Relaxed structures: P63/mmc Zr3Al3C5(0001) on I4/mmm K2HgO2(101)

14 cells of Zr3Al3C5(0001) on 5 of K2HgO2(101), with [7-5-20] along [1-5-1]; the film is strained by +4.5% and −1.3% in the plane and −0.8% along its normal. The learned potential PET-MAD placed the film on the substrate, for up to three pairs of terminations. DFT then relaxed up to 6 Å on each side of the interface, with the rest of the substrate held and the rest of the film rigid, and the same atoms of each slab alone.

The interface (42 Al, 70 C, 25 Hg, 50 K, 50 O and 42 Zr atoms), relaxed in r2SCAN+rVV10:
279
Lattice="-9.6399 -7.2549 0 9.6399 -7.2549 0 0 0 44.8" pbc="T T F"
K -5.792 -7.337 6.825
K -1.936 -7.337 6.825
K 1.92 -7.337 6.825
K 5.776 -7.337 6.825
K -0.008 -0.082 6.825
O 0.006 -12.246 7.633
O -5.778 -4.991 7.633
O -1.922 -4.991 7.633
O 1.934 -4.991 7.633
O 5.79 -4.991 7.633
Hg -3.854 -10.325 7.927
Hg 0.002 -10.325 7.927
Hg 3.858 -10.325 7.927
Hg -1.926 -3.07 7.927
Hg 1.93 -3.07 7.927
O -7.721 -8.368 8.3
O -3.865 -8.368 8.3
O -0.009 -8.368 8.3
O 3.847 -8.368 8.3
O 7.703 -8.368 8.3
K -7.71 -5.863 9.249
K -3.854 -5.863 9.249
K 0.002 -5.863 9.249
K 3.858 -5.863 9.249
K 7.714 -5.863 9.249
K -5.785 -8.596 10.427
K -1.929 -8.596 10.427
K 1.927 -8.596 10.427
K 5.782 -8.596 10.427
K -0.001 -1.341 10.427
O -0.003 -13.348 11.2
O -5.786 -6.093 11.2
O -1.93 -6.093 11.2
O 1.925 -6.093 11.2
O 5.781 -6.093 11.2
Hg -3.856 -11.436 11.686
Hg 0 -11.436 11.686
Hg 3.856 -11.436 11.686
Hg -1.928 -4.181 11.686
Hg 1.928 -4.181 11.686
O -3.856 -9.521 12.214
O 0 -9.521 12.214
O 3.856 -9.521 12.214
O -1.928 -2.266 12.214
O 1.928 -2.266 12.214
K -7.712 -6.985 12.913
K -3.856 -6.985 12.913
K 0 -6.985 12.913
K 3.856 -6.985 12.913
K 7.712 -6.985 12.913
K -5.784 -9.656 14.177
K -1.928 -9.656 14.177
K 1.928 -9.656 14.177
K 5.784 -9.656 14.177
K 0 -2.401 14.177
O 0 -14.375 14.876
O -5.784 -7.12 14.876
O -1.928 -7.12 14.876
O 1.928 -7.12 14.876
O 5.784 -7.12 14.876
Hg 0 -12.46 15.404
Hg -5.784 -5.205 15.404
Hg -1.928 -5.205 15.404
Hg 1.928 -5.205 15.404
Hg 5.784 -5.205 15.404
O -3.856 -10.546 15.932
O 0 -10.546 15.932
O 3.856 -10.546 15.932
O -1.928 -3.291 15.932
O 1.928 -3.291 15.932
K -7.712 -8.01 16.631
K -3.856 -8.01 16.631
K 0 -8.01 16.631
K 3.856 -8.01 16.631
K 7.712 -8.01 16.631
K -1.928 -10.681 17.894
K 1.928 -10.681 17.894
K -3.856 -3.426 17.894
K 0 -3.426 17.894
K 3.856 -3.426 17.894
O -5.784 -8.145 18.593
O -1.928 -8.145 18.593
O 1.928 -8.145 18.593
O 5.784 -8.145 18.593
O 0 -0.89 18.593
Hg -0.089 -13.527 19.151
Hg -5.839 -6.277 19.171
Hg -1.905 -6.281 19.182
Hg 1.967 -6.27 19.167
Hg 5.736 -6.28 19.21
O 3.718 -11.667 19.817
O -1.889 -4.406 19.802
O 2.003 -4.403 19.804
O -0.124 -11.693 19.862
O 5.706 -4.445 19.931
K 0.035 -9.051 20.303
K -3.897 -9.032 20.259
K 1.898 -1.791 20.301
K 3.777 -9.012 20.399
K -1.972 -1.785 20.379
K -3.932 -4.596 21.448
K 0.13 -4.681 21.62
K 1.727 -12.606 21.694
K -2.053 -12.418 21.848
O -1.98 -8.803 21.969
O -5.855 -8.282 22.011
K 3.841 -5.217 21.974
O -0.049 -2.117 22.127
O 5.701 -9.37 22.204
O 1.833 -8.751 22.154
Hg -1.716 -7.304 23.169
K 3.429 -10.495 23.3
K -0.144 -10.303 23.264
K -3.909 -9.999 23.256
Hg -5.341 -6.897 23.294
K -2.048 -3.394 23.407
K 2.166 -2.402 23.442
Hg -0.553 -0.662 23.603
Hg 5.51 -7.877 23.681
Hg 1.805 -7.386 23.71
O 1.463 -12.078 24.137
O -2.187 -11.573 24.171
O -1.368 -5.656 24.242
O -4.748 -5.212 24.221
O 3.826 -4.058 24.204
Al 1.239 -12.033 25.832
Al -2.245 -11.509 25.86
Al 3.922 -3.796 25.883
Al 8.754 -7.26 26.005
Al 5.306 -6.781 25.974
Al 1.833 -6.284 25.988
Al -1.556 -5.762 25.993
Al -4.97 -5.249 25.972
Al 3.227 -9.33 26.24
Al -0.193 -8.824 26.209
Al -3.609 -8.318 26.167
Al -7.028 -7.809 26.179
Al 0.475 -3.189 26.227
Al -2.99 -2.606 26.266
C -5.459 -9.053 26.636
C 4.821 -10.554 26.681
C 1.401 -10.052 26.672
C -2.026 -9.543 26.684
C -1.382 -3.817 26.688
C 0.766 -1.273 26.688
C -0.603 -12.677 26.796
C 6.936 -7.99 26.794
C 3.484 -7.466 26.812
C 0.026 -6.96 26.833
C -3.374 -6.442 26.791
C -6.789 -5.937 26.786
C 5.559 -4.928 26.797
C 2.044 -4.386 26.757
Zr -3.834 -10.343 28.249
Zr 7.173 -6.12 28.242
Zr 3.041 -11.358 28.286
Zr -0.394 -10.855 28.252
Zr -1.783 -7.685 28.348
Zr -5.206 -7.169 28.331
Zr -8.672 -6.632 28.27
Zr 3.748 -5.627 28.259
Zr 0.314 -5.142 28.331
Zr -3.14 -4.623 28.324
Zr 2.379 -2.547 28.319
Zr -1.098 -1.962 28.349
Zr 5.09 -8.686 28.36
Zr 1.645 -8.185 28.356
C 1.204 -12.007 29.533
C -2.236 -11.483 29.53
C -4.992 -5.26 29.545
C 3.97 -3.713 29.536
C 3.265 -9.42 29.562
C -0.178 -8.907 29.566
C -3.616 -8.39 29.555
C -7.048 -7.869 29.551
C 8.787 -7.334 29.55
C 5.332 -6.81 29.561
C 1.883 -6.294 29.564
C -1.564 -5.775 29.562
C 0.526 -3.192 29.557
C -2.921 -2.674 29.556
Zr -0.629 -12.699 30.923
Zr 4.873 -10.625 30.932
Zr 1.432 -10.113 30.924
Zr -2.002 -9.602 30.922
Zr -5.434 -9.081 30.929
Zr 6.946 -8.02 30.937
Zr 3.499 -7.507 30.941
Zr -3.385 -6.485 30.948
Zr -6.829 -5.968 30.93
Zr 5.573 -4.926 30.922
Zr 2.135 -4.41 30.936
Zr -1.311 -3.886 30.938
Zr 0.763 -1.295 30.93
Zr 0.055 -7.003 30.953
C 3.052 -11.326 32.318
C -0.39 -10.807 32.318
C -3.833 -10.289 32.318
C 5.118 -8.735 32.318
C 1.675 -8.216 32.318
C -1.767 -7.698 32.318
C -5.21 -7.18 32.318
C -8.653 -6.662 32.318
C 7.184 -6.144 32.318
C 3.741 -5.625 32.318
C 0.298 -5.107 32.318
C -3.145 -4.589 32.318
C 2.364 -2.516 32.318
C -1.079 -1.998 32.318
Zr 1.21 -11.998 33.555
Zr -2.232 -11.48 33.555
Zr 3.276 -9.407 33.555
Zr -0.167 -8.889 33.555
Zr -3.61 -8.37 33.555
Zr -7.052 -7.852 33.555
Zr 8.785 -7.334 33.555
Zr 5.342 -6.816 33.555
Zr 1.899 -6.298 33.555
Zr -1.544 -5.779 33.555
Zr -4.987 -5.261 33.555
Zr 3.965 -3.707 33.555
Zr 0.522 -3.188 33.555
Zr -2.921 -2.67 33.555
C -0.612 -12.713 34.982
C 4.897 -10.64 34.982
C 1.454 -10.122 34.982
C -1.989 -9.604 34.982
C -5.432 -9.086 34.982
C 6.962 -8.049 34.982
C 3.519 -7.531 34.982
C 0.077 -7.013 34.982
C -3.366 -6.495 34.982
C -6.809 -5.976 34.982
C 5.585 -4.94 34.982
C 2.142 -4.422 34.982
C -1.301 -3.904 34.982
C 0.765 -1.313 34.982
Al 3.063 -11.328 35.845
Al -0.38 -10.81 35.845
Al -3.823 -10.292 35.845
Al 5.128 -8.737 35.845
Al 1.686 -8.219 35.845
Al -1.757 -7.701 35.845
Al -5.2 -7.183 35.845
Al -8.643 -6.665 35.845
Al 7.194 -6.146 35.845
Al 3.751 -5.628 35.845
Al 0.308 -5.11 35.845
Al -3.134 -4.592 35.845
Al 2.374 -2.519 35.845
Al -1.069 -2.001 35.845
C 3.055 -11.312 37.812
C -0.388 -10.794 37.812
C -3.831 -10.276 37.812
C 5.121 -8.722 37.812
C 1.678 -8.203 37.812
C -1.765 -7.685 37.812
C -5.208 -7.167 37.812
C -8.651 -6.649 37.812
C 7.186 -6.13 37.812
C 3.744 -5.612 37.812
C 0.301 -5.094 37.812
C -3.142 -4.576 37.812
C 2.367 -2.503 37.812
C -1.076 -1.985 37.812
Al -0.601 -12.735 37.991
Al 4.908 -10.662 37.991
Al 1.465 -10.144 37.991
Al -1.978 -9.626 37.991
Al -5.421 -9.108 37.991
Al 6.973 -8.071 37.991
Al 3.531 -7.553 37.991
Al 0.088 -7.035 37.991
Al -3.355 -6.517 37.991
Al -6.798 -5.999 37.991
Al 5.596 -4.962 37.991
Al 2.153 -4.444 37.991
Al -1.289 -3.926 37.991
Al 0.776 -1.335 37.991

The strained slab of P63/mmc Zr3Al3C5(0001) alone (42 Al, 70 C and 42 Zr atoms), relaxed in r2SCAN+rVV10:
154
Lattice="-9.6399 -7.2549 0 9.6399 -7.2549 0 0 0 25.6" pbc="T T F"
Al 1.128 -12.061 6.864
Al -2.315 -11.542 6.864
Al 3.194 -9.469 6.864
Al -0.248 -8.951 6.864
Al -3.692 -8.433 6.864
Al -7.134 -7.915 6.864
Al 8.703 -7.396 6.864
Al 5.26 -6.879 6.864
Al 1.817 -6.36 6.864
Al -1.626 -5.842 6.864
Al -5.068 -5.324 6.864
Al 3.883 -3.769 6.864
Al 0.44 -3.251 6.864
Al -3.003 -2.733 6.864
C -0.716 -12.73 7.334
C 4.792 -10.658 7.334
C 1.35 -10.139 7.334
C -2.093 -9.621 7.334
C -5.536 -9.102 7.334
C 6.859 -8.067 7.334
C 3.416 -7.547 7.334
C -0.028 -7.03 7.334
C -3.47 -6.512 7.334
C -6.913 -5.993 7.334
C 5.481 -4.957 7.335
C 2.039 -4.439 7.334
C -1.404 -3.92 7.334
C 0.661 -1.33 7.334
Zr 2.994 -11.413 9.086
Zr -0.449 -10.895 9.086
Zr -3.892 -10.377 9.086
Zr 5.059 -8.822 9.086
Zr 1.616 -8.304 9.086
Zr -1.826 -7.786 9.086
Zr -5.269 -7.268 9.086
Zr -8.712 -6.75 9.086
Zr 7.125 -6.231 9.086
Zr 3.682 -5.713 9.086
Zr 0.239 -5.195 9.086
Zr -3.204 -4.677 9.086
Zr 2.305 -2.604 9.086
Zr -1.138 -2.086 9.086
C 1.148 -12.084 10.269
C -2.294 -11.566 10.269
C 3.214 -9.493 10.269
C -0.229 -8.975 10.269
C -3.672 -8.456 10.269
C -7.114 -7.938 10.269
C 8.723 -7.42 10.269
C 5.28 -6.902 10.269
C 1.837 -6.383 10.269
C -1.606 -5.865 10.269
C -5.049 -5.347 10.269
C 3.903 -3.792 10.269
C 0.46 -3.274 10.269
C -2.983 -2.756 10.269
Zr -0.685 -12.775 11.664
Zr 4.824 -10.702 11.664
Zr 1.381 -10.184 11.664
Zr -2.062 -9.665 11.664
Zr -5.505 -9.147 11.664
Zr 6.889 -8.111 11.664
Zr 3.447 -7.593 11.664
Zr 0.004 -7.074 11.664
Zr -3.439 -6.556 11.664
Zr -6.882 -6.038 11.664
Zr 5.512 -5.002 11.664
Zr 2.07 -4.484 11.664
Zr -1.373 -3.965 11.664
Zr 0.692 -1.374 11.664
C 2.994 -11.402 13.045
C -0.449 -10.884 13.045
C -3.892 -10.366 13.045
C 5.059 -8.811 13.045
C 1.617 -8.293 13.045
C -1.826 -7.775 13.045
C -5.269 -7.257 13.045
C -8.712 -6.739 13.045
C 7.125 -6.22 13.045
C 3.682 -5.702 13.045
C 0.239 -5.184 13.045
C -3.204 -4.666 13.045
C 2.305 -2.593 13.045
C -1.138 -2.075 13.045
Zr 1.152 -12.075 14.282
Zr -2.291 -11.556 14.282
Zr 3.217 -9.484 14.282
Zr -0.225 -8.965 14.282
Zr -3.668 -8.447 14.282
Zr -7.111 -7.929 14.282
Zr 8.726 -7.411 14.282
Zr 5.283 -6.893 14.282
Zr 1.84 -6.374 14.282
Zr -1.603 -5.856 14.282
Zr -5.045 -5.338 14.282
Zr 3.906 -3.783 14.282
Zr 0.463 -3.265 14.282
Zr -2.98 -2.747 14.282
C -0.671 -12.79 15.709
C 4.838 -10.717 15.709
C 1.395 -10.199 15.709
C -2.048 -9.681 15.709
C -5.491 -9.163 15.709
C 6.904 -8.126 15.709
C 3.461 -7.608 15.709
C 0.018 -7.09 15.709
C -3.425 -6.571 15.709
C -6.868 -6.053 15.709
C 5.526 -5.017 15.709
C 2.083 -4.499 15.709
C -1.359 -3.98 15.709
C 0.706 -1.389 15.709
Al 3.004 -11.405 16.572
Al -0.439 -10.887 16.572
Al -3.882 -10.369 16.572
Al 5.069 -8.814 16.572
Al 1.627 -8.296 16.572
Al -1.816 -7.778 16.572
Al -5.259 -7.26 16.572
Al -8.702 -6.741 16.572
Al 7.135 -6.223 16.572
Al 3.692 -5.705 16.572
Al 0.25 -5.187 16.572
Al -3.193 -4.668 16.572
Al 2.315 -2.596 16.572
Al -1.128 -2.077 16.572
C 2.996 -11.389 18.539
C -0.447 -10.871 18.539
C -3.889 -10.353 18.539
C 5.062 -8.798 18.539
C 1.619 -8.28 18.539
C -1.824 -7.762 18.539
C -5.266 -7.244 18.539
C -8.709 -6.725 18.539
C 7.128 -6.207 18.539
C 3.685 -5.689 18.539
C 0.242 -5.171 18.539
C -3.201 -4.653 18.539
C 2.308 -2.58 18.539
C -1.135 -2.062 18.539
Al -0.66 -12.812 18.718
Al 4.849 -10.739 18.718
Al 1.406 -10.221 18.718
Al -2.037 -9.703 18.718
Al -5.48 -9.185 18.718
Al 6.915 -8.148 18.718
Al 3.472 -7.63 18.718
Al 0.029 -7.112 18.718
Al -3.414 -6.594 18.718
Al -6.857 -6.075 18.718
Al 5.537 -5.039 18.718
Al 2.095 -4.521 18.718
Al -1.348 -4.003 18.718
Al 0.718 -1.412 18.718

The interface (42 Al, 70 C, 25 Hg, 50 K, 50 O and 42 Zr atoms), relaxed in r2SCAN+rVV10:
279
Lattice="-9.6399 -7.2549 0 9.6399 -7.2549 0 0 0 44.8" pbc="T T F"
K -5.792 -7.337 6.751
K -1.936 -7.337 6.751
K 1.92 -7.337 6.751
K 5.776 -7.337 6.751
K -0.008 -0.082 6.751
O 0.006 -12.246 7.559
O -5.778 -4.991 7.559
O -1.922 -4.991 7.559
O 1.934 -4.991 7.559
O 5.79 -4.991 7.559
Hg -3.854 -10.325 7.854
Hg 0.002 -10.325 7.854
Hg 3.858 -10.325 7.854
Hg -1.926 -3.07 7.854
Hg 1.93 -3.07 7.854
O -7.721 -8.368 8.226
O -3.865 -8.368 8.226
O -0.009 -8.368 8.226
O 3.847 -8.368 8.226
O 7.703 -8.368 8.226
K -7.71 -5.863 9.175
K -3.854 -5.863 9.175
K 0.002 -5.863 9.175
K 3.858 -5.863 9.175
K 7.714 -5.863 9.175
K -5.785 -8.596 10.353
K -1.929 -8.596 10.353
K 1.927 -8.596 10.353
K 5.782 -8.596 10.353
K -0.001 -1.341 10.353
O -0.003 -13.348 11.126
O -5.786 -6.093 11.126
O -1.93 -6.093 11.126
O 1.925 -6.093 11.126
O 5.781 -6.093 11.126
Hg -3.856 -11.436 11.613
Hg 0 -11.436 11.613
Hg 3.856 -11.436 11.613
Hg -1.928 -4.181 11.613
Hg 1.928 -4.181 11.613
O -3.856 -9.521 12.141
O 0 -9.521 12.141
O 3.856 -9.521 12.141
O -1.928 -2.266 12.141
O 1.928 -2.266 12.141
K -7.712 -6.985 12.84
K -3.856 -6.985 12.84
K 0 -6.985 12.84
K 3.856 -6.985 12.84
K 7.712 -6.985 12.84
K -5.784 -9.656 14.103
K -1.928 -9.656 14.103
K 1.928 -9.656 14.103
K 5.784 -9.656 14.103
K 0 -2.401 14.103
O 0 -14.375 14.802
O -5.784 -7.12 14.802
O -1.928 -7.12 14.802
O 1.928 -7.12 14.802
O 5.784 -7.12 14.802
Hg 0 -12.46 15.33
Hg -5.784 -5.205 15.33
Hg -1.928 -5.205 15.33
Hg 1.928 -5.205 15.33
Hg 5.784 -5.205 15.33
O -3.856 -10.546 15.858
O 0 -10.546 15.858
O 3.856 -10.546 15.858
O -1.928 -3.291 15.858
O 1.928 -3.291 15.858
K -7.712 -8.01 16.557
K -3.856 -8.01 16.557
K 0 -8.01 16.557
K 3.856 -8.01 16.557
K 7.712 -8.01 16.557
K -1.928 -10.681 17.821
K 1.928 -10.681 17.821
K -3.856 -3.426 17.821
K 0 -3.426 17.821
K 3.856 -3.426 17.821
O -5.784 -8.145 18.52
O -1.928 -8.145 18.52
O 1.928 -8.145 18.52
O 5.784 -8.145 18.52
O 0 -0.89 18.52
Hg -1.951 -6.237 19.015
Hg 1.946 -6.236 19.008
Hg 0.012 -13.522 19.091
Hg -5.816 -6.257 19.058
Hg 5.829 -6.264 19.08
O -1.971 -4.331 19.5
O 1.973 -4.319 19.49
O 3.789 -11.633 19.632
O 0.023 -11.656 19.704
O -3.761 -11.637 19.67
K -0.031 -9.097 20.239
K 3.833 -9.069 20.229
K -3.85 -9.025 20.287
K -1.931 -1.819 20.255
K 1.921 -1.741 20.305
K -0.002 -4.584 21.418
K 3.872 -4.467 21.371
K -3.952 -4.595 21.541
K -1.83 -11.964 21.672
K 1.946 -11.886 21.696
O 1.853 -9.296 22.14
O 5.728 -9.248 22.128
O -1.973 -9.403 22.23
O -0.048 -1.916 22.238
O -5.768 -9.01 22.342
Hg -1.961 -7.45 22.642
Hg 1.94 -7.354 22.554
O 2.087 -5.438 22.832
O -1.954 -5.519 22.856
Hg 5.998 -7.504 22.995
Hg 0.065 -0.14 23.092
Hg -5.792 -7.21 23.184
K -1.979 -3.127 23.608
K 1.934 -3.06 23.595
K -3.878 -10.391 23.654
K -0.003 -10.174 23.711
K 3.756 -9.98 23.717
O 0.24 -12.797 23.822
O -5.841 -5.3 23.834
O 6.381 -5.765 23.87
Al 0.266 -12.81 25.675
Al 6.436 -6.007 25.706
Al -5.924 -5.137 25.688
Al -0.441 -7.124 26.21
Al 2.984 -6.584 26.152
C -1.602 -12.193 26.323
C 1.855 -11.686 26.267
Al -7.334 -8.152 26.3
C 6.652 -7.978 26.297
Al -3.868 -7.649 26.259
C -9.192 -7.495 26.319
Al -2.537 -4.59 26.277
C -4.382 -3.903 26.299
Al -1.136 -1.397 26.297
Al -1.801 -10.24 26.411
Al 1.666 -9.724 26.389
C -3.689 -9.609 26.4
Al 5.1 -9.186 26.359
C -0.213 -9.072 26.387
C 3.233 -8.532 26.355
C -5.735 -7.032 26.356
C -2.291 -6.517 26.411
C 1.133 -5.982 26.409
C 4.578 -5.453 26.366
Al 0.886 -4.056 26.374
Al 4.341 -3.513 26.435
C -0.958 -3.37 26.371
C 2.476 -2.862 26.406
Al 1.841 -11.721 28.246
Al -1.595 -12.227 28.284
Al 3.225 -8.495 28.336
Al 6.665 -7.936 28.291
Al -9.187 -7.437 28.304
Al -5.732 -6.939 28.321
Al 4.631 -5.471 28.324
Al -4.431 -3.921 28.28
Al -0.955 -3.344 28.347
Al -3.673 -9.554 28.376
Al -0.215 -9.029 28.361
Al -2.285 -6.478 28.366
Al 1.156 -5.974 28.363
Al 2.495 -2.822 28.377
C -1.836 -10.271 29.138
C 1.611 -9.757 29.125
C 5.044 -9.227 29.123
C 4.353 -3.53 29.141
C -1.163 -1.436 29.145
C 0.219 -12.858 29.2
C -7.361 -8.175 29.163
C -3.914 -7.669 29.193
C -0.464 -7.159 29.218
C 2.98 -6.639 29.215
C 6.423 -6.119 29.217
C -5.989 -5.091 29.199
C -2.551 -4.569 29.169
C 0.896 -4.047 29.166
Zr -3.46 -11.513 30.61
Zr -0.024 -11 30.592
Zr 3.403 -10.478 30.594
Zr -5.534 -8.903 30.618
Zr -2.084 -8.393 30.631
Zr 1.356 -7.877 30.629
Zr 4.797 -7.359 30.62
Zr 8.236 -6.839 30.616
Zr -7.599 -6.316 30.611
Zr -4.157 -5.798 30.616
Zr -0.712 -5.281 30.622
Zr 2.736 -4.772 30.616
Zr -2.802 -2.693 30.589
Zr 0.653 -2.167 30.612
C -1.63 -12.179 31.9
C 1.813 -11.661 31.9
C -3.696 -9.588 31.9
C -0.253 -9.07 31.9
C 3.19 -8.552 31.9
C 6.633 -8.034 31.9
C -9.204 -7.516 31.9
C -5.761 -6.997 31.9
C -2.319 -6.479 31.9
C 1.124 -5.961 31.9
C 4.567 -5.443 31.9
C -4.384 -3.888 31.9
C -0.941 -3.37 31.9
C 2.501 -2.852 31.9
Zr 0.209 -12.863 33.275
Zr -1.856 -10.272 33.275
Zr 1.587 -9.754 33.275
Zr 5.029 -9.236 33.275
Zr -7.365 -8.199 33.275
Zr -3.922 -7.681 33.275
Zr -0.479 -7.163 33.275
Zr 2.964 -6.645 33.275
Zr 6.407 -6.126 33.275
Zr -5.988 -5.09 33.275
Zr -2.545 -4.572 33.275
Zr 0.898 -4.054 33.275
Zr 4.341 -3.535 33.275
Zr -1.168 -1.463 33.275
C -3.465 -11.479 34.669
C -0.022 -10.961 34.669
C 3.421 -10.443 34.669
C -5.53 -8.888 34.669
C -2.088 -8.37 34.669
C 1.355 -7.852 34.669
C 4.798 -7.334 34.669
C 8.241 -6.816 34.669
C -7.596 -6.297 34.669
C -4.153 -5.779 34.669
C -0.711 -5.261 34.669
C 2.732 -4.743 34.669
C -2.776 -2.67 34.669
C 0.667 -2.152 34.669
Zr -1.62 -12.151 35.854
Zr 1.823 -11.633 35.854
Zr -3.686 -9.56 35.854
Zr -0.243 -9.042 35.854
Zr 3.2 -8.524 35.854
Zr 6.643 -8.005 35.854
Zr -9.194 -7.487 35.854
Zr -5.752 -6.969 35.854
Zr -2.309 -6.451 35.854
Zr 1.134 -5.933 35.854
Zr 4.577 -5.414 35.854
Zr -4.375 -3.86 35.854
Zr -0.932 -3.341 35.854
Zr 2.511 -2.823 35.854
C 0.188 -12.905 37.644
C -1.877 -10.314 37.644
C 1.565 -9.796 37.644
C 5.008 -9.277 37.644
C -7.386 -8.241 37.644
C -3.943 -7.723 37.644
C -0.5 -7.205 37.644
C 2.943 -6.686 37.644
C 6.385 -6.168 37.644
C -6.009 -5.132 37.644
C -2.566 -4.614 37.644
C 0.877 -4.095 37.644
C 4.32 -3.577 37.644
C -1.189 -1.504 37.644
Al -3.476 -11.496 38.052
Al -0.033 -10.978 38.052
Al 3.41 -10.46 38.052
Al -5.542 -8.905 38.052
Al -2.099 -8.387 38.052
Al 1.344 -7.869 38.052
Al 4.787 -7.35 38.052
Al 8.23 -6.832 38.052
Al -7.607 -6.314 38.052
Al -4.164 -5.796 38.052
Al -0.722 -5.277 38.052
Al 2.721 -4.759 38.052
Al -2.787 -2.686 38.052
Al 0.655 -2.168 38.052

The strained slab of P63/mmc Zr3Al3C5(0001) alone (42 Al, 70 C and 42 Zr atoms), relaxed in r2SCAN+rVV10:
154
Lattice="-9.6399 -7.2549 0 9.6399 -7.2549 0 0 0 25.6" pbc="T T F"
Al 0.237 -12.825 6.864
Al -1.829 -10.234 6.864
Al 1.615 -9.716 6.864
Al 5.057 -9.197 6.865
Al -7.337 -8.161 6.864
Al -3.894 -7.643 6.864
Al -0.451 -7.125 6.864
Al 2.992 -6.606 6.864
Al 6.434 -6.088 6.864
Al -5.96 -5.051 6.864
Al -2.517 -4.534 6.864
Al 0.926 -4.016 6.864
Al 4.368 -3.497 6.864
Al -1.14 -1.425 6.864
C -1.618 -12.183 7.039
C 1.825 -11.665 7.039
C -3.684 -9.592 7.039
C -0.241 -9.074 7.039
C 3.202 -8.555 7.039
C 6.644 -8.037 7.039
C -9.193 -7.52 7.039
C -5.749 -7.001 7.039
C -2.307 -6.483 7.039
C 1.136 -5.965 7.039
C 4.579 -5.446 7.039
C -4.372 -3.892 7.039
C -0.929 -3.374 7.039
C 2.513 -2.855 7.039
Al -1.607 -12.158 9.008
Al 1.836 -11.64 9.008
Al -3.673 -9.567 9.008
Al -0.23 -9.049 9.008
Al 3.213 -8.531 9.008
Al 6.656 -8.012 9.008
Al -9.181 -7.494 9.008
Al -5.738 -6.976 9.007
Al -2.296 -6.458 9.007
Al 1.147 -5.94 9.008
Al 4.59 -5.421 9.008
Al -4.361 -3.867 9.008
Al -0.918 -3.349 9.007
Al 2.524 -2.83 9.008
C 0.22 -12.857 9.875
C -1.846 -10.265 9.875
C 1.597 -9.747 9.875
C 5.04 -9.229 9.875
C -7.355 -8.193 9.875
C -3.912 -7.675 9.875
C -0.469 -7.156 9.875
C 2.974 -6.638 9.875
C 6.417 -6.12 9.875
C -5.977 -5.083 9.875
C -2.534 -4.565 9.875
C 0.908 -4.047 9.875
C 4.351 -3.529 9.875
C -1.157 -1.456 9.875
Zr -3.468 -11.501 11.296
Zr -0.025 -10.983 11.296
Zr 3.418 -10.465 11.296
Zr -5.533 -8.91 11.296
Zr -2.09 -8.392 11.296
Zr 1.352 -7.874 11.296
Zr 4.795 -7.355 11.296
Zr 8.238 -6.837 11.296
Zr -7.599 -6.319 11.296
Zr -4.156 -5.801 11.296
Zr -0.713 -5.283 11.296
Zr 2.729 -4.764 11.296
Zr -2.779 -2.692 11.296
Zr 0.664 -2.173 11.296
C -1.627 -12.177 12.591
C 1.816 -11.658 12.591
C -3.693 -9.586 12.591
C -0.25 -9.067 12.591
C 3.193 -8.549 12.591
C 6.636 -8.031 12.591
C -9.201 -7.513 12.591
C -5.758 -6.995 12.591
C -2.316 -6.476 12.591
C 1.127 -5.958 12.591
C 4.57 -5.44 12.591
C -4.381 -3.885 12.591
C -0.938 -3.367 12.591
C 2.505 -2.849 12.591
Zr 0.212 -12.86 13.967
Zr -1.853 -10.269 13.967
Zr 1.59 -9.751 13.967
Zr 5.033 -9.233 13.967
Zr -7.362 -8.197 13.967
Zr -3.919 -7.678 13.967
Zr -0.476 -7.16 13.967
Zr 2.967 -6.642 13.967
Zr 6.41 -6.124 13.967
Zr -5.985 -5.087 13.967
Zr -2.542 -4.569 13.967
Zr 0.901 -4.051 13.967
Zr 4.344 -3.533 13.967
Zr -1.165 -1.46 13.967
C -3.462 -11.477 15.36
C -0.019 -10.959 15.36
C 3.424 -10.44 15.36
C -5.527 -8.886 15.36
C -2.085 -8.367 15.36
C 1.358 -7.849 15.36
C 4.801 -7.331 15.36
C 8.244 -6.813 15.36
C -7.593 -6.295 15.36
C -4.15 -5.777 15.36
C -0.708 -5.258 15.36
C 2.735 -4.74 15.36
C -2.773 -2.667 15.36
C 0.67 -2.149 15.36
Zr -1.617 -12.148 16.546
Zr 1.826 -11.63 16.546
Zr -3.683 -9.557 16.546
Zr -0.24 -9.039 16.546
Zr 3.203 -8.521 16.546
Zr 6.646 -8.003 16.546
Zr -9.191 -7.484 16.546
Zr -5.749 -6.966 16.546
Zr -2.306 -6.448 16.546
Zr 1.137 -5.93 16.546
Zr 4.58 -5.412 16.546
Zr -4.372 -3.857 16.546
Zr -0.929 -3.339 16.546
Zr 2.514 -2.821 16.546
C 0.191 -12.902 18.335
C -1.874 -10.311 18.335
C 1.568 -9.793 18.335
C 5.011 -9.275 18.335
C -7.383 -8.238 18.335
C -3.94 -7.72 18.335
C -0.497 -7.202 18.335
C 2.945 -6.684 18.335
C 6.388 -6.165 18.335
C -6.006 -5.129 18.335
C -2.563 -4.611 18.335
C 0.88 -4.093 18.335
C 4.323 -3.574 18.335
C -1.186 -1.502 18.335
Al -3.473 -11.493 18.744
Al -0.03 -10.975 18.744
Al 3.413 -10.457 18.744
Al -5.539 -8.902 18.744
Al -2.096 -8.384 18.744
Al 1.347 -7.866 18.744
Al 4.79 -7.348 18.744
Al 8.233 -6.829 18.744
Al -7.604 -6.311 18.744
Al -4.162 -5.793 18.744
Al -0.719 -5.275 18.744
Al 2.724 -4.756 18.744
Al -2.784 -2.684 18.744
Al 0.658 -2.166 18.744
